Relaxed structures: Fm-3m Ir(111) on Pnma CuSbS2(001)

11 cells of Ir(111) on 3 of CuSbS2(001), with [2-31] along [1-10]; the film is strained by +2.1% and −4.4% in the plane and +0.7% along its normal. The learned potential PET-MAD placed the film on the substrate, for up to three pairs of terminations. DFT then relaxed up to 6 Å on each side of the interface, with the rest of the substrate held and the rest of the film rigid, and the same atoms of each slab alone.

The interface (Cu24Ir66S48Sb24), relaxed in r2SCAN+rVV10:
162
Lattice="3.7688 6.0424 0 -7.5376 6.0424 0 0 0 53.76" pbc="T T F"
Sb -2.821 4.495 6.858
Sb 0.948 4.495 6.858
Sb -2.821 10.537 6.858
S -6.591 6.824 7.237
S -2.822 6.824 7.237
S 0.947 6.824 7.237
Cu -0.935 1.495 8.305
Cu -4.704 7.538 8.305
Cu -0.935 7.538 8.305
S -0.938 3.757 8.435
S -4.707 9.799 8.435
S -0.938 9.799 8.435
S -0.946 0.765 10.471
S -4.715 6.808 10.471
S -0.946 6.808 10.471
Cu -4.712 4.528 10.569
Cu -0.943 4.528 10.569
Cu -4.712 10.571 10.569
S -2.827 3.773 11.628
S 0.942 3.773 11.628
S -2.827 9.816 11.628
Sb -6.595 7.412 12.113
Sb -2.827 7.412 12.113
Sb 0.942 7.412 12.113
Sb -4.711 4.672 13.945
Sb -0.942 4.672 13.945
Sb 2.827 4.672 13.945
S -0.942 2.269 14.43
S -4.711 8.311 14.43
S -0.942 8.311 14.43
Cu 0.942 1.515 15.513
Cu -2.827 7.557 15.513
Cu 0.942 7.557 15.513
S -2.827 5.284 15.599
S 0.942 5.284 15.599
S -2.827 11.327 15.599
S 0.942 2.263 17.666
S -2.827 8.305 17.666
S 0.942 8.305 17.666
Cu -2.827 4.536 17.752
Cu 0.942 4.536 17.752
Cu -2.827 10.579 17.752
S -4.711 5.29 18.836
S -0.942 5.29 18.836
S 2.827 5.29 18.836
Sb -0.942 1.651 19.32
Sb -4.711 7.694 19.32
Sb -0.942 7.694 19.32
Sb -2.827 4.391 21.153
Sb 0.942 4.391 21.153
Sb -2.827 10.434 21.153
S -6.595 6.795 21.637
S -2.827 6.795 21.637
S 0.942 6.795 21.637
Cu -0.942 1.506 22.721
Cu -4.711 7.549 22.721
Cu -0.942 7.549 22.721
S -4.711 3.78 22.807
S -0.942 3.78 22.807
S -4.711 9.822 22.807
S -0.942 0.758 24.874
S -4.711 6.801 24.874
S -0.942 6.801 24.874
Cu -4.711 4.527 24.96
Cu -0.942 4.527 24.96
Cu -4.711 10.57 24.96
S -2.827 3.773 26.043
S 0.942 3.773 26.043
S -2.827 9.816 26.043
Sb -6.595 7.412 26.528
Sb -2.827 7.412 26.528
Sb 0.942 7.412 26.528
Sb -4.711 4.672 28.361
Sb -0.942 4.672 28.361
Sb 2.827 4.672 28.361
S -0.942 2.269 28.845
S -4.711 8.311 28.845
S -0.942 8.311 28.845
Cu -6.589 7.537 29.859
Cu -2.821 7.564 29.89
S -2.834 5.307 30.039
S 0.89 5.313 30.036
Cu 0.946 7.594 29.966
S -2.842 11.322 30.032
S -2.748 8.495 31.908
S 1.07 2.174 31.977
S -2.489 2.265 32.054
Cu -3.055 4.382 32.079
Cu 0.883 4.396 32.078
Cu -2.863 10.681 32.359
S 2.613 4.976 33.346
S -4.661 5.24 33.343
Sb -4.389 7.666 33.486
Sb -0.627 1.325 33.699
Sb -0.8 7.478 33.659
S -0.621 4.503 34.131
Ir 2.381 4.884 35.722
Ir -4.532 5.38 35.748
Ir 0.283 3.247 35.841
Ir -0.047 5.989 35.813
Ir -2.505 7.101 35.842
Ir -2.142 4.353 35.877
Ir -6.911 6.571 35.926
Ir -4.86 8.249 35.891
Ir -0.427 8.787 35.861
Ir -1.81 1.604 35.961
Ir -2.808 9.857 35.966
Ir -0.288 1.808 38.101
Ir -2.695 2.924 38.086
Ir 1.77 3.462 38.055
Ir -0.633 4.55 38.119
Ir -3.026 5.649 38.05
Ir 1.423 6.18 38.086
Ir -5.414 6.748 38.085
Ir -0.969 7.294 38.056
Ir -3.362 8.39 38.099
Ir -1.314 10.049 38.104
Ir -3.704 11.159 38.081
Ir 1.237 1.995 40.296
Ir -1.168 3.088 40.309
Ir -3.572 4.193 40.301
Ir 0.89 4.738 40.299
Ir -5.963 5.299 40.306
Ir -1.51 5.839 40.292
Ir 2.948 6.377 40.302
Ir -3.903 6.935 40.298
Ir 0.547 7.479 40.279
Ir -1.848 8.582 40.311
Ir -4.252 9.684 40.293
Ir -1.71 1.628 42.52
Ir 0.346 3.276 42.52
Ir -2.052 4.375 42.52
Ir 2.402 4.924 42.52
Ir -4.451 5.474 42.52
Ir 0.003 6.023 42.52
Ir -6.849 6.572 42.52
Ir -2.395 7.122 42.52
Ir -4.793 8.22 42.52
Ir -0.339 8.769 42.52
Ir -2.737 9.868 42.52
Ir -0.198 1.816 44.728
Ir -2.597 2.915 44.728
Ir 1.857 3.464 44.728
Ir -4.995 4.013 44.728
Ir -0.541 4.562 44.728
Ir -2.939 5.661 44.728
Ir 1.515 6.21 44.728
Ir -5.338 6.76 44.728
Ir -0.884 7.309 44.728
Ir -3.282 8.408 44.728
Ir -3.625 11.154 44.728
Ir -1.083 3.103 46.905
Ir -3.481 4.202 46.905
Ir 0.973 4.751 46.905
Ir -5.879 5.3 46.905
Ir -1.425 5.85 46.905
Ir 3.029 6.399 46.905
Ir -3.824 6.948 46.905
Ir 0.63 7.497 46.905
Ir -6.222 8.047 46.905
Ir -1.768 8.596 46.905
Ir -4.166 9.695 46.905

The strained slab of Fm-3m Ir(111) alone (Ir66), relaxed in r2SCAN+rVV10:
66
Lattice="3.7688 6.0424 0 -7.5376 6.0424 0 0 0 25.6" pbc="T T F"
Ir -1.813 1.598 7.303
Ir 0.243 3.245 7.304
Ir -2.155 4.344 7.303
Ir 2.299 4.893 7.304
Ir -4.554 5.443 7.304
Ir -0.1 5.992 7.304
Ir -6.952 6.541 7.303
Ir -2.498 7.09 7.304
Ir -4.896 8.19 7.304
Ir -0.442 8.738 7.303
Ir -2.841 9.838 7.304
Ir -0.295 1.803 9.482
Ir -2.693 2.902 9.482
Ir 1.761 3.451 9.482
Ir -0.638 4.55 9.482
Ir -3.036 5.648 9.482
Ir 1.418 6.198 9.482
Ir -5.434 6.747 9.482
Ir -0.98 7.296 9.482
Ir -3.378 8.395 9.482
Ir -1.323 10.043 9.482
Ir -3.721 11.142 9.482
Ir 1.217 1.972 11.7
Ir -1.182 3.071 11.7
Ir -3.58 4.169 11.7
Ir 0.874 4.719 11.7
Ir -5.978 5.268 11.7
Ir -1.524 5.817 11.7
Ir 2.93 6.367 11.7
Ir -3.923 6.916 11.7
Ir 0.532 7.465 11.7
Ir -1.867 8.564 11.7
Ir -4.265 9.663 11.7
Ir -1.728 1.618 13.922
Ir 0.327 3.266 13.922
Ir -2.071 4.365 13.922
Ir 2.383 4.914 13.922
Ir -4.469 5.464 13.922
Ir -0.015 6.013 13.922
Ir -6.868 6.562 13.922
Ir -2.414 7.112 13.922
Ir -4.812 8.21 13.922
Ir -0.358 8.759 13.922
Ir -2.756 9.858 13.922
Ir -0.217 1.806 16.129
Ir -2.615 2.905 16.129
Ir 1.839 3.454 16.129
Ir -0.56 4.553 16.129
Ir -2.958 5.651 16.129
Ir 1.496 6.2 16.129
Ir -5.356 6.75 16.129
Ir -0.902 7.299 16.129
Ir -3.301 8.398 16.129
Ir -1.245 10.046 16.129
Ir -3.643 11.144 16.129
Ir -1.101 3.093 18.306
Ir -3.5 4.192 18.306
Ir 0.954 4.741 18.306
Ir -5.898 5.29 18.306
Ir -1.444 5.84 18.306
Ir 3.01 6.389 18.306
Ir -3.842 6.938 18.306
Ir 0.612 7.487 18.306
Ir -6.241 8.037 18.306
Ir -1.786 8.586 18.306
Ir -4.185 9.685 18.306

The interface (Cu24Ir66S48Sb24), relaxed in r2SCAN+rVV10:
162
Lattice="3.7688 6.0424 0 -7.5376 6.0424 0 0 0 53.76" pbc="T T F"
S -2.828 2.344 6.829
S 0.941 2.344 6.829
S -2.828 8.387 6.829
Cu -2.824 4.447 7.495
Cu 0.945 4.447 7.495
Cu -2.824 10.49 7.495
S -4.709 5.472 7.921
S -0.94 5.472 7.921
S 2.829 5.472 7.921
Sb -0.942 1.808 8.472
Sb -4.711 7.851 8.472
Sb -0.942 7.851 8.472
Sb -2.829 4.441 10.454
Sb 0.94 4.441 10.454
Sb -2.829 10.484 10.454
S -6.596 6.83 10.914
S -2.827 6.83 10.914
S 0.942 6.83 10.914
Cu -0.942 1.506 11.98
Cu -4.711 7.549 11.98
Cu -0.942 7.549 11.98
S -4.711 3.78 12.066
S -0.942 3.78 12.066
S -4.711 9.822 12.066
S -0.942 0.758 14.133
S -4.711 6.801 14.133
S -0.942 6.801 14.133
Cu -4.711 4.527 14.219
Cu -0.942 4.527 14.219
Cu -4.711 10.57 14.219
S -2.827 3.773 15.302
S 0.942 3.773 15.302
S -2.827 9.816 15.302
Sb -6.595 7.412 15.787
Sb -2.827 7.412 15.787
Sb 0.942 7.412 15.787
Sb -4.711 4.672 17.62
Sb -0.942 4.672 17.62
Sb 2.827 4.672 17.62
S -0.942 2.269 18.104
S -4.711 8.311 18.104
S -0.942 8.311 18.104
Cu 0.942 1.515 19.187
Cu -2.827 7.557 19.187
Cu 0.942 7.557 19.187
S -2.827 5.284 19.274
S 0.942 5.284 19.274
S -2.827 11.327 19.274
S 0.942 2.263 21.34
S -2.827 8.305 21.34
S 0.942 8.305 21.34
Cu -2.827 4.536 21.427
Cu 0.942 4.536 21.427
Cu -2.827 10.579 21.427
S -4.711 5.29 22.51
S -0.942 5.29 22.51
S 2.827 5.29 22.51
Sb -0.942 1.651 22.994
Sb -4.711 7.694 22.994
Sb -0.942 7.694 22.994
Sb -2.827 4.391 24.827
Sb 0.942 4.391 24.827
Sb -2.827 10.434 24.827
S -6.595 6.795 25.311
S -2.827 6.795 25.311
S 0.942 6.795 25.311
Cu -0.942 1.506 26.395
Cu -4.711 7.549 26.395
Cu -0.942 7.549 26.395
S -4.711 3.78 26.481
S -0.942 3.78 26.481
S -4.711 9.822 26.481
S -0.942 0.758 28.548
S -4.711 6.801 28.548
S -0.942 6.801 28.548
Cu -4.711 4.527 28.634
Cu -0.942 4.527 28.634
Cu -4.711 10.57 28.634
S -2.815 3.755 29.631
S -2.834 9.79 29.621
S 0.956 3.815 29.727
Sb -6.617 7.438 30.18
Sb -2.837 7.422 30.19
Sb 0.911 7.415 30.213
Sb -4.823 4.75 31.945
Sb -1.118 4.735 31.978
Sb 2.858 4.686 32.068
S -0.911 2.313 32.409
S -0.834 8.405 32.468
S -4.698 8.389 32.675
S 0.84 5.48 33.481
S -3.024 5.54 33.596
Cu 0.789 1.965 33.843
Cu 1.108 7.76 33.753
Cu -2.669 7.935 33.783
S -2.765 11.133 34.145
Ir 0.834 5.887 35.777
Ir -1.894 9.754 35.828
Ir -0.901 1.594 35.892
Ir -3.553 5.375 35.857
Ir -6.008 6.541 35.88
Ir -3.271 2.699 35.985
Ir 1.21 3.205 36.011
Ir -1.193 4.26 36.019
Ir -1.532 7.091 35.987
Ir -3.948 8.106 35.98
Ir -4.32 10.9 35.971
Ir 0.007 0.264 38.138
Ir 1.726 4.677 38.149
Ir -5.117 5.189 38.093
Ir -0.671 5.75 38.139
Ir -3.064 6.834 38.133
Ir 1.371 7.378 38.085
Ir -5.461 7.921 38.132
Ir -1.027 8.525 38.13
Ir -3.422 9.595 38.143
Ir -0.322 2.981 38.162
Ir -2.715 4.104 38.167
Ir -4.238 3.92 40.344
Ir -4.584 6.663 40.333
Ir -4.925 9.42 40.347
Ir -2.872 11.061 40.341
Ir 0.556 1.724 40.358
Ir -1.84 2.817 40.359
Ir 0.213 4.468 40.35
Ir -2.19 5.578 40.355
Ir 2.265 6.13 40.351
Ir -0.128 7.212 40.351
Ir -2.529 8.322 40.354
Ir -0.954 1.534 42.571
Ir 1.102 3.182 42.571
Ir -1.297 4.281 42.571
Ir -3.695 5.38 42.571
Ir 0.759 5.929 42.571
Ir -6.093 6.478 42.571
Ir -1.639 7.028 42.571
Ir -4.038 8.126 42.571
Ir 0.416 8.676 42.571
Ir -1.982 9.774 42.571
Ir -4.38 10.873 42.571
Ir -0.067 0.248 44.779
Ir -0.41 2.995 44.779
Ir -2.808 4.093 44.779
Ir 1.646 4.643 44.779
Ir -5.206 5.192 44.779
Ir -0.752 5.741 44.779
Ir -3.151 6.84 44.779
Ir 1.303 7.389 44.779
Ir -5.549 7.939 44.779
Ir -1.095 8.488 44.779
Ir -3.493 9.587 44.779
Ir 0.475 1.708 46.956
Ir -1.924 2.806 46.956
Ir -4.322 3.905 46.956
Ir 0.132 4.454 46.956
Ir -2.266 5.553 46.956
Ir 2.188 6.102 46.956
Ir -4.665 6.652 46.956
Ir -0.211 7.201 46.956
Ir -2.609 8.3 46.956
Ir -5.007 9.398 46.956
Ir -2.952 11.046 46.956
